Relaxed surfaces of BiO5In2Ga (P-6m2)

Miller indices refer to the conventional cell with roughly a = 3.3 Å, c = 12.9 Å. A slab's termination, or an adsorbate's site, needn't be the most stable one. Unless it was free, the lattice is the bulk crystal's, which may come from another functional.

A (10-10) slab (4 Bi, 4 Ga, 8 In and 20 O atoms), relaxed in r2SCAN with the first 12 atoms held:
36
Lattice="3.3341 0 0 0 12.9227 0 0 0 25.0471" pbc="T T F"
In 0 3.461 11.08
O 0 6.461 11.08
In 0 9.462 11.08
O 1.667 4.503 12.042
Ga 1.667 6.461 12.042
O 1.667 8.42 12.042
Bi 0 0 13.005
O 0 2.373 13.005
O 0 10.55 13.005
In 1.667 3.461 13.967
O 1.667 6.461 13.967
In 1.667 9.462 13.967
Bi 0 0 7.116
O 0 2.315 7.395
O 0 10.608 7.395
In 1.667 3.348 8.251
O 1.667 6.461 8.308
In 1.667 9.574 8.251
O 0 4.418 9.149
Ga 0 6.461 9.091
O 0 8.504 9.149
Bi 1.667 0 9.99
O 1.667 2.316 10.203
O 1.667 10.607 10.203
Ga 0 6.461 14.814
O 0 4.509 14.886
O 0 8.413 14.886
Bi 1.667 0 15.978
O 1.667 2.475 16.059
O 1.667 10.448 16.059
O 0 6.461 16.704
In 0 3.672 16.876
In 0 9.251 16.876
Ga 1.667 6.461 17.61
O 1.667 4.631 17.914
O 1.667 8.292 17.914

A (10-11) slab (4 Bi, 4 Ga, 8 In and 20 O atoms), relaxed in r2SCAN with the first 12 atoms held:
36
Lattice="3.3341 0 0 1.667 13.2414 0 0 0 26.6283" pbc="T T F"
In 3.334 2.538 11.742
O 1.667 9.666 12.348
O 3.334 5.466 12.396
O 1.667 3.345 12.908
Bi 1.667 11.982 12.866
In 3.334 8.395 13.05
Ga 1.667 5.257 13.335
O 3.334 1.057 13.383
O 1.667 7.168 13.763
In 1.667 1.909 14.56
O 1.667 4.837 15.214
O 3.334 9.037 15.166
Bi 3.334 0.801 7.164
O 3.334 2.814 7.811
In 1.667 3.541 9.038
O 1.667 5.87 9.569
O 3.334 10.322 9.574
Bi 3.334 12.717 9.826
O 3.334 3.978 10.234
In 1.667 9.189 10.239
O 1.667 1.71 10.515
Ga 3.334 5.947 10.476
O 3.334 7.856 10.865
O 3.334 2.731 15.666
Bi 3.334 11.336 15.715
In 1.667 7.798 15.928
Ga 3.334 4.665 16.028
O 1.667 0.509 16.397
O 3.334 6.524 16.485
In 3.334 1.512 17.439
O 3.334 4.199 17.862
O 1.667 8.113 18.104
In 3.334 6.903 18.638
O 1.667 2.179 18.674
Ga 1.667 4.032 18.76
O 1.667 5.701 19.494

A (20-21) slab (8 Bi, 8 Ga, 16 In and 40 O atoms), relaxed in r2SCAN with the first 33 atoms held:
72
Lattice="3.3341 0 0 1.667 26.0063 0 0 0 27.3512" pbc="T T F"
O 1.667 10.164 11.271
Ga 3.334 19.051 11.295
In 3.334 3.012 11.44
Bi 1.667 12.522 11.534
O 3.334 20.997 11.513
O 3.334 5.994 11.773
O 1.667 14.881 11.798
In 3.334 8.976 12.107
O 1.667 3.941 12.512
Ga 1.667 5.887 12.73
O 1.667 23.007 12.706
O 1.667 7.834 12.947
In 3.334 15.855 12.875
Bi 1.667 25.365 12.969
O 3.334 1.717 13.233
O 3.334 18.837 13.208
In 3.334 21.819 13.541
O 1.667 16.783 13.947
O 3.334 9.843 14.14
Ga 1.667 18.73 14.165
In 1.667 2.692 14.31
Bi 3.334 12.202 14.404
O 1.667 20.677 14.382
O 1.667 5.673 14.643
O 3.334 14.56 14.667
In 1.667 8.655 14.976
O 3.334 3.62 15.382
Ga 3.334 5.567 15.599
O 3.334 22.686 15.575
In 1.667 15.534 15.745
O 3.334 7.513 15.817
Bi 3.334 25.045 15.839
O 1.667 18.516 16.078
Bi 3.334 0.705 7.104
O 3.334 2.773 7.531
O 3.334 10.563 8.537
In 1.667 3.636 8.666
Bi 3.334 12.984 8.674
O 1.667 6.091 8.929
O 3.334 15.229 9.05
In 1.667 9.472 9.238
O 3.334 4.267 9.773
Ga 3.334 6.256 9.801
O 3.334 23.285 9.909
Bi 3.334 25.643 9.898
O 3.334 8.203 10.003
In 1.667 16.189 10.038
O 1.667 2.027 10.328
O 1.667 19.064 10.463
In 1.667 22.165 10.69
O 3.334 17.038 11.099
O 1.667 1.489 16.3
In 1.667 21.538 16.457
O 3.334 16.464 16.759
Ga 3.334 18.436 16.905
O 1.667 9.415 17.178
O 3.334 20.33 17.161
In 3.334 2.567 17.254
Bi 1.667 11.898 17.401
O 3.334 5.371 17.452
O 1.667 14.323 17.732
In 3.334 8.145 17.873
O 1.667 3.411 18.4
Ga 1.667 5.269 18.353
O 1.667 22.092 18.592
In 3.334 15.454 18.658
O 1.667 7.075 18.806
O 3.334 18.156 18.778
In 3.334 20.95 19.253
Ga 1.667 18.101 19.688
O 1.667 16.246 19.811
O 1.667 19.841 20.233

A (11-20) slab (7 Bi, 7 Ga, 14 In and 35 O atoms), relaxed in r2SCAN:
63
Lattice="5.7748 0 0 0 12.9227 0 0 0 24.4622" pbc="T T F"
Bi 0.218 0 7.199
O 3.749 4.607 7.17
O 3.749 8.316 7.17
O 0.267 2.409 7.288
O 1.711 6.461 7.325
O 0.267 10.514 7.288
In 1.912 3.653 7.383
In 1.912 9.27 7.383
Ga 3.544 6.461 7.47
Bi 2.985 0 8.704
O 2.942 2.393 8.847
In 4.823 3.451 8.801
In 4.823 9.472 8.801
O 2.942 10.53 8.847
O 0.898 4.526 9.034
Ga 0.859 6.461 8.968
O 4.723 6.461 8.961
O 0.898 8.397 9.034
Bi 0.082 0 10.428
O 0.016 2.346 10.542
O 0.016 10.576 10.542
In 1.936 3.426 10.592
O 3.842 4.469 10.565
O 1.911 6.461 10.604
Ga 3.81 6.461 10.614
O 3.842 8.453 10.565
In 1.936 9.497 10.592
Bi 2.912 0 12.231
O 2.899 2.332 12.231
In 4.826 3.434 12.231
O 0.954 4.478 12.231
Ga 0.95 6.461 12.231
O 4.809 6.461 12.231
O 0.954 8.445 12.231
In 4.826 9.489 12.231
O 2.899 10.591 12.231
Ga 3.81 6.461 13.848
O 0.016 2.346 13.92
In 1.936 3.426 13.871
O 3.842 4.469 13.897
O 1.911 6.461 13.858
O 3.842 8.453 13.897
In 1.936 9.497 13.871
O 0.016 10.576 13.92
Bi 0.082 0 14.034
O 0.898 4.526 15.429
O 0.898 8.397 15.429
Ga 0.859 6.461 15.494
O 4.723 6.461 15.501
O 2.942 2.393 15.615
O 2.942 10.53 15.615
In 4.823 3.451 15.661
In 4.823 9.472 15.661
Bi 2.985 0 15.758
Ga 3.544 6.461 16.992
In 1.912 3.653 17.079
O 1.711 6.461 17.138
In 1.912 9.27 17.079
O 0.267 2.409 17.174
O 0.267 10.514 17.174
Bi 0.218 0 17.263
O 3.749 4.607 17.292
O 3.749 8.316 17.292

A (0001) slab (4 Bi, 4 Ga, 8 In and 20 O atoms), relaxed in r2SCAN:
36
Lattice="3.3341 0 0 0 11.5495 0 0 0 27.3827" pbc="T T F"
Bi 0 11.294 7.501
Bi 1.667 8.604 7.555
O 1.667 2.869 9.589
O 0 5.912 9.588
O 0 11.449 9.615
O 1.667 8.7 9.661
In 1.667 4.843 10.431
In 0 2.045 10.61
In 0 7.617 10.822
In 1.667 10.583 10.902
O 1.667 0.995 11.68
O 0 3.957 11.689
O 1.667 6.725 11.811
O 0 9.562 11.767
Ga 1.667 0.99 13.644
O 0 1.955 13.627
Ga 0 3.879 13.583
O 1.667 10.605 13.566
Ga 1.667 6.765 13.738
O 1.667 4.83 13.817
O 0 7.73 13.755
Ga 0 9.654 13.8
O 1.667 0.95 15.572
O 0 3.787 15.615
O 1.667 6.77 15.702
O 0 9.732 15.694
In 1.667 4.808 16.481
In 0 1.842 16.561
In 0 7.819 16.772
In 1.667 10.618 16.952
O 1.667 2.925 17.721
O 0 0.138 17.795
O 0 5.674 17.768
O 1.667 8.644 17.793
Bi 1.667 2.829 19.827
Bi 0 5.519 19.882
